Relaxed structures from a DFT study of the Si-terminated fluorite CoSi2(111) / 4 atomic planes of hcp Ru(0001) / Si-terminated fluorite CoSi2(111) junction

They can include metastable forms and reference structures, such as a clean host or a free molecule. Learned potentials proposed many of the starting structures, and made any amorphous part.

The stack (56 Co, 52 Ru and 112 Si atoms), relaxed in r2SCAN under constraints:
220
Lattice="9.8798 0 0 -4.9399 8.5562 0 0 0 46" pbc="T T F"
Si 2.117 0.407 6.5
Si 8.468 1.63 6.5
Si 4.94 2.852 6.5
Si 1.411 4.074 6.5
Si -2.117 5.297 6.5
Si 4.234 6.519 6.5
Si 0.706 7.741 6.5
Co 0 0 7.282
Co 6.351 1.222 7.282
Co 2.823 2.445 7.282
Co -0.706 3.667 7.282
Co 5.646 4.889 7.282
Co 2.117 6.112 7.282
Co -1.411 7.334 7.282
Si 4.234 0.815 8.064
Si 0.706 2.037 8.064
Si 7.057 3.259 8.064
Si 3.529 4.482 8.064
Si 0 5.704 8.064
Si -3.529 6.926 8.064
Si 2.823 8.149 8.064
Si 0 0 9.585
Si 6.351 1.222 9.585
Si 2.823 2.445 9.585
Si -0.706 3.667 9.585
Si 5.646 4.889 9.585
Si 2.117 6.112 9.585
Si -1.411 7.334 9.585
Co 4.234 0.815 10.367
Co 0.706 2.037 10.367
Co 7.057 3.259 10.367
Co 3.529 4.482 10.367
Co 0 5.704 10.367
Co -3.529 6.926 10.367
Co 2.823 8.149 10.367
Si 2.117 0.407 11.148
Si 8.468 1.63 11.148
Si 4.94 2.852 11.148
Si 1.411 4.074 11.148
Si -2.117 5.297 11.148
Si 4.234 6.519 11.148
Si 0.706 7.741 11.148
Si 4.236 0.815 12.658
Si 0.704 2.067 12.657
Si 7.086 3.248 12.657
Si 3.497 4.509 12.668
Si -0.023 5.686 12.657
Si -3.533 6.885 12.668
Si 2.863 8.165 12.668
Co 2.075 0.392 13.42
Co 4.952 2.899 13.419
Co 0.744 7.71 13.421
Co 8.514 1.653 13.509
Co 1.375 4.102 13.508
Co -2.119 5.249 13.508
Co 4.237 6.52 13.501
Si 6.359 1.229 14.121
Si 2.819 2.446 14.119
Si -1.405 7.327 14.12
Si 5.655 4.918 14.309
Si 2.141 6.092 14.311
Si 4.916 8.55 14.309
Si -0.701 3.669 14.36
Si 2.07 0.365 15.659
Si 4.935 2.919 15.659
Si 0.773 7.72 15.66
Si 8.485 1.661 15.798
Si 1.387 4.07 15.797
Si -2.094 5.271 15.797
Si 4.237 6.522 15.768
Co 2.843 2.377 16.349
Co 6.294 1.246 16.352
Co -1.358 7.377 16.351
Co 5.659 4.997 16.758
Co 2.209 6.049 16.765
Co 4.843 8.516 16.763
Co -0.698 3.669 16.933
Si 0.033 5.93 17.247
Si 4.241 0.811 17.252
Si 0.895 1.899 17.251
Si 6.854 3.173 17.253
Si 3.563 4.262 17.27
Si -3.358 7.065 17.261
Si 2.621 8.229 17.271
Ru 4.249 6.522 18.611
Ru 5.828 1.279 19.056
Ru 3.041 1.947 19.055
Ru -1.082 7.766 19.066
Ru 8.509 0.615 19.213
Ru 5.067 3.906 19.151
Ru 2.279 4.617 19.211
Ru -3.004 5.784 19.202
Ru 1.563 7.119 19.167
Ru -3.784 8.535 19.163
Ru 0.397 2.657 19.34
Ru 7.771 3.237 19.339
Ru -0.357 5.126 19.343
Ru 6.916 0.15 21.231
Ru 4.25 0.796 21.18
Ru 6.142 2.756 21.247
Ru 3.463 3.446 21.196
Ru 5.341 5.476 21.198
Ru 2.718 6.108 21.249
Ru -2.598 7.409 21.226
Ru 1.595 1.465 21.281
Ru 0.043 6.77 21.309
Ru 4.618 8.056 21.25
Ru -1.053 2.093 21.378
Ru 0.817 4.125 21.386
Ru -1.848 4.801 21.373
Ru 4.991 3.899 23.23
Ru 5.758 1.238 23.313
Ru 3.112 1.875 23.277
Ru 7.688 3.221 23.337
Ru 2.351 4.552 23.349
Ru 4.213 6.564 23.305
Ru -0.31 5.256 23.443
Ru -3.013 5.904 23.351
Ru 1.553 7.206 23.415
Ru -1.085 7.838 23.393
Ru -3.748 8.498 23.432
Ru 8.421 0.585 23.459
Ru 0.461 2.559 23.457
Ru 6.169 2.914 25.303
Ru 3.549 3.362 25.291
Ru 5.245 5.407 25.309
Ru 4.243 0.878 25.432
Ru -1.897 4.751 25.449
Ru 2.759 6.061 25.44
Ru 6.898 0.213 25.499
Ru 1.612 1.529 25.533
Ru 0.863 4.085 25.514
Ru -2.649 7.391 25.496
Ru -1.145 2.14 25.57
Ru 0.056 6.761 25.633
Ru 4.651 8.011 25.56
Si 5.927 1.873 27.296
Si 2.807 4.108 27.3
Si 6.297 5.698 27.295
Si 0.076 1.044 27.412
Si -0.513 4.775 27.394
Si 2.065 7.237 27.397
Si -1.359 8.236 27.391
Co 3.79 2.062 27.833
Co 7.202 3.748 27.826
Co 4.031 5.877 27.823
Co 7.736 0.844 28.095
Co 1.002 3.063 28.103
Co -3.591 7.778 28.104
Co 0.065 6.749 28.341
Si 5.006 3.898 28.783
Si 5.66 0.208 29.03
Si 2.077 1.258 28.991
Si -1.123 2.675 28.99
Si 1.483 5.174 29.03
Si -2.006 6.309 29.031
Si 4.189 7.755 28.992
Si 4.218 1.894 30.324
Si 7.136 4.213 30.321
Si 3.666 5.583 30.324
Si 7.79 0.703 30.477
Si 0.85 3.082 30.479
Si -3.499 7.904 30.481
Si 0.067 6.748 30.597
Co 5.008 3.898 31.09
Co 5.662 0.304 31.23
Co 2.183 1.392 31.222
Co -1.292 2.701 31.22
Co 1.57 5.126 31.23
Co -2.088 6.256 31.23
Co 4.252 7.596 31.221
Si 0.069 1.045 32.033
Si 6.438 2.322 32.016
Si 2.93 3.447 32.017
Si -0.583 4.706 32.032
Si 5.658 5.923 32.017
Si 2.164 7.203 32.032
Si -1.372 8.335 32.031
Si 5.715 0.23 33.534
Si 2.186 1.453 33.534
Si -1.342 2.675 33.534
Si 5.009 3.897 33.534
Si 1.481 5.12 33.534
Si -2.048 6.342 33.534
Si 4.303 7.564 33.534
Co 0.069 1.045 34.316
Co 6.42 2.268 34.316
Co 2.892 3.49 34.316
Co -0.637 4.712 34.316
Co 5.715 5.935 34.316
Co 2.186 7.157 34.316
Co -1.342 8.379 34.316
Si 7.832 0.638 35.098
Si 4.303 1.86 35.098
Si 0.775 3.083 35.098
Si 7.126 4.305 35.098
Si 3.598 5.527 35.098
Si 0.069 6.749 35.098
Si -3.459 7.972 35.098
Si 0.069 1.045 36.619
Si 6.42 2.268 36.619
Si 2.892 3.49 36.619
Si -0.637 4.712 36.619
Si 5.715 5.935 36.619
Si 2.186 7.157 36.619
Si -1.342 8.379 36.619
Co 7.832 0.638 37.4
Co 4.303 1.86 37.4
Co 0.775 3.083 37.4
Co 7.126 4.305 37.4
Co 3.598 5.527 37.4
Co 0.069 6.749 37.4
Co -3.459 7.972 37.4
Si 5.715 0.23 38.182
Si 2.186 1.453 38.182
Si -1.342 2.675 38.182
Si 5.009 3.897 38.182
Si 1.481 5.12 38.182
Si -2.048 6.342 38.182
Si 4.303 7.564 38.182

One of the parted halves (28 Co, 52 Ru and 56 Si atoms), relaxed in r2SCAN with the first 42 atoms held:
136
Lattice="9.8798 0 0 -4.9399 8.5562 0 0 0 46" pbc="T T F"
Si 2.117 0.407 6.5
Si 8.468 1.63 6.5
Si 4.94 2.852 6.5
Si 1.411 4.074 6.5
Si -2.117 5.297 6.5
Si 4.234 6.519 6.5
Si 0.706 7.741 6.5
Co 0 0 7.282
Co 6.351 1.222 7.282
Co 2.823 2.445 7.282
Co -0.706 3.667 7.282
Co 5.646 4.889 7.282
Co 2.117 6.112 7.282
Co -1.411 7.334 7.282
Si 4.234 0.815 8.064
Si 0.706 2.037 8.064
Si 7.057 3.259 8.064
Si 3.529 4.482 8.064
Si 0 5.704 8.064
Si -3.529 6.926 8.064
Si 2.823 8.149 8.064
Si 0 0 9.585
Si 6.351 1.222 9.585
Si 2.823 2.445 9.585
Si -0.706 3.667 9.585
Si 5.646 4.889 9.585
Si 2.117 6.112 9.585
Si -1.411 7.334 9.585
Co 4.234 0.815 10.367
Co 0.706 2.037 10.367
Co 7.057 3.259 10.367
Co 3.529 4.482 10.367
Co 0 5.704 10.367
Co -3.529 6.926 10.367
Co 2.823 8.149 10.367
Si 2.117 0.407 11.148
Si 8.468 1.63 11.148
Si 4.94 2.852 11.148
Si 1.411 4.074 11.148
Si -2.117 5.297 11.148
Si 4.234 6.519 11.148
Si 0.706 7.741 11.148
Si 4.228 0.769 12.668
Si 0.746 2.053 12.668
Si 7.056 3.259 12.657
Si 3.524 4.512 12.658
Si 0.029 5.691 12.658
Si -3.565 6.953 12.668
Si 2.797 8.128 12.658
Co 8.508 1.596 13.417
Co 4.893 2.833 13.417
Co -2.109 5.345 13.418
Co 2.118 0.406 13.499
Co 1.456 4.094 13.512
Co 4.193 6.546 13.51
Co 0.702 7.69 13.511
Si 6.356 1.213 14.114
Si -0.701 3.672 14.115
Si 5.637 4.889 14.115
Si 2.793 2.434 14.313
Si -1.402 7.363 14.313
Si -4.916 8.531 14.313
Si 2.118 6.109 14.367
Si 8.542 1.597 15.656
Si 4.879 2.8 15.656
Si -2.127 5.373 15.657
Si 2.117 0.404 15.767
Si 1.42 4.099 15.803
Si 4.206 6.509 15.801
Si 0.727 7.716 15.803
Co 6.41 1.272 16.34
Co -0.782 3.688 16.342
Co 5.663 4.81 16.342
Co 2.715 2.39 16.773
Co -1.4 7.449 16.772
Co -4.844 8.485 16.77
Co 2.118 6.106 16.936
Si 4.426 0.957 17.284
Si 0.483 2.124 17.282
Si 7.056 3.254 17.269
Si 3.722 4.331 17.262
Si -0.221 5.609 17.261
Si -3.496 6.689 17.281
Si 2.852 8.385 17.263
Ru 2.115 0.399 18.642
Ru 6.661 1.644 19.052
Ru -1.24 3.714 19.055
Ru 5.86 4.394 19.054
Ru -0.559 0.991 19.162
Ru 3.964 2.419 19.163
Ru 1.449 3.044 19.216
Ru -2.002 6.343 19.161
Ru 5.095 7.054 19.213
Ru -0.2 8.206 19.215
Ru 3.2 5.09 19.341
Ru 0.695 5.665 19.341
Ru 2.446 7.549 19.339
Ru 5.148 1.27 21.224
Ru 2.495 1.9 21.245
Ru -0.16 2.588 21.225
Ru 7.053 3.25 21.186
Ru 6.293 5.89 21.224
Ru -1.715 7.874 21.245
Ru -4.317 8.531 21.244
Ru 7.797 0.649 21.277
Ru 4.43 3.907 21.278
Ru -0.946 5.194 21.278
Ru 1.738 4.533 21.377
Ru 3.661 6.561 21.375
Ru 0.944 7.211 21.375
Ru 2.115 0.398 23.382
Ru -0.542 1.062 23.378
Ru 6.662 1.734 23.354
Ru 4.019 2.367 23.377
Ru 1.349 2.997 23.401
Ru -1.317 3.667 23.354
Ru 5.939 4.348 23.355
Ru 3.279 5.001 23.407
Ru 0.578 5.644 23.407
Ru -2.073 6.321 23.377
Ru 5.185 6.991 23.401
Ru 2.486 7.66 23.407
Ru -0.191 8.316 23.401
Ru 7.806 0.634 25.41
Ru 5.149 1.284 25.406
Ru 2.505 1.926 25.421
Ru -0.17 2.586 25.406
Ru 7.053 3.249 25.401
Ru 4.414 3.907 25.411
Ru 1.739 4.559 25.425
Ru -0.936 5.209 25.411
Ru 6.303 5.885 25.407
Ru 3.64 6.549 25.426
Ru 0.964 7.2 25.426
Ru -1.695 7.853 25.422
Ru -4.344 8.526 25.421

One of the parted halves (28 Co and 56 Si atoms), relaxed in r2SCAN with the first 42 atoms held:
84
Lattice="9.8798 0 0 -4.9399 8.5562 0 0 0 46" pbc="T T F"
Si -0.247 0.495 33.489
Si 6.105 1.717 33.489
Si 2.576 2.939 33.489
Si -0.952 4.162 33.489
Si 5.399 5.384 33.489
Si 1.87 6.606 33.489
Si -1.658 7.829 33.489
Co 7.516 0.087 34.271
Co 3.988 1.31 34.271
Co 0.459 2.532 34.271
Co 6.81 3.754 34.271
Co 3.282 4.977 34.271
Co -0.247 6.199 34.271
Co -3.775 7.421 34.271
Si 1.87 0.902 35.053
Si 8.222 2.125 35.053
Si 4.693 3.347 35.053
Si 1.165 4.569 35.053
Si -2.364 5.792 35.053
Si 3.988 7.014 35.053
Si 0.459 8.236 35.053
Si 7.516 0.087 36.574
Si 3.988 1.31 36.574
Si 0.459 2.532 36.574
Si 6.81 3.754 36.574
Si 3.282 4.977 36.574
Si -0.247 6.199 36.574
Si -3.775 7.421 36.574
Co 1.87 0.902 37.356
Co 8.222 2.125 37.356
Co 4.693 3.347 37.356
Co 1.165 4.569 37.356
Co -2.364 5.792 37.356
Co 3.988 7.014 37.356
Co 0.459 8.236 37.356
Si -0.247 0.495 38.138
Si 6.105 1.717 38.138
Si 2.576 2.939 38.138
Si -0.952 4.162 38.138
Si 5.399 5.384 38.138
Si 1.87 6.606 38.138
Si -1.658 7.829 38.138
Si 7.51 0.088 27.445
Si 3.982 1.311 27.446
Si 0.454 2.532 27.445
Si 6.803 3.755 27.444
Si 3.276 4.978 27.445
Si -0.252 6.2 27.445
Si -3.781 7.422 27.445
Co 1.867 0.902 28.116
Co 8.218 2.125 28.116
Co 4.689 3.348 28.116
Co 1.161 4.569 28.114
Co -2.367 5.791 28.115
Co 3.984 7.015 28.116
Co 0.455 8.236 28.115
Si -0.25 0.495 28.89
Si 6.102 1.718 28.89
Si 2.573 2.939 28.89
Si -0.955 4.161 28.891
Si 5.397 5.384 28.89
Si 1.868 6.606 28.89
Si -1.661 7.828 28.891
Si 1.866 0.902 30.407
Si 8.217 2.124 30.407
Si 4.689 3.347 30.407
Si 1.16 4.569 30.406
Si -2.368 5.792 30.406
Si 3.983 7.014 30.407
Si 0.455 8.236 30.406
Co -0.25 0.495 31.194
Co 6.101 1.717 31.194
Co 2.572 2.94 31.194
Co -0.956 4.162 31.194
Co 5.396 5.384 31.194
Co 1.867 6.606 31.194
Co -1.661 7.829 31.194
Si 7.514 0.087 31.958
Si 3.985 1.31 31.958
Si 0.457 2.532 31.958
Si 6.808 3.754 31.958
Si 3.28 4.977 31.958
Si -0.248 6.199 31.958
Si -3.777 7.421 31.958
